Relaxed structures from a DFT study of gaseous Re(OH)3; name: trihydroxorhenium

They can include metastable forms and fragments. An ion may have rearranged or come apart. Learned potentials proposed many of the starting structures.

The neutral form of Re(OH)3 (3 H, 3 O and 1 Re atoms, triplet), relaxed in ωB97X-D3(BJ):
7
pbc="F F F"
Re 0.088 0.051 0.069
O -1.268 1.29 0.366
H -1.049 2.006 0.977
O 0.225 -1.44 1.172
H -0.317 -2.198 0.916
O 1.298 0.313 -1.318
H 1.022 -0.023 -2.181

The cation of Re(OH)3 (3 H, 3 O and 1 Re atoms, charge +1, quartet), relaxed in ωB97X-D3(BJ):
7
pbc="F F F"
Re 0.073 0.036 0.059
O -1.235 1.268 0.368
H -1.23 2.049 0.942
O 0.183 -1.452 1.107
H -0.278 -2.302 1.046
O 1.272 0.303 -1.288
H 1.216 0.098 -2.233

The anion of Re(OH)3 (3 H, 3 O and 1 Re atoms, charge -1, quartet), relaxed in ωB97X-D3(BJ):
7
pbc="F F F"
Re 0.309 0.154 -0.203
O -0.962 1.44 0.546
H -1.387 0.994 1.292
O -0.304 -0.886 1.395
H -0.295 -1.824 1.193
O 1.539 0.23 -1.717
H 1.099 -0.108 -2.506
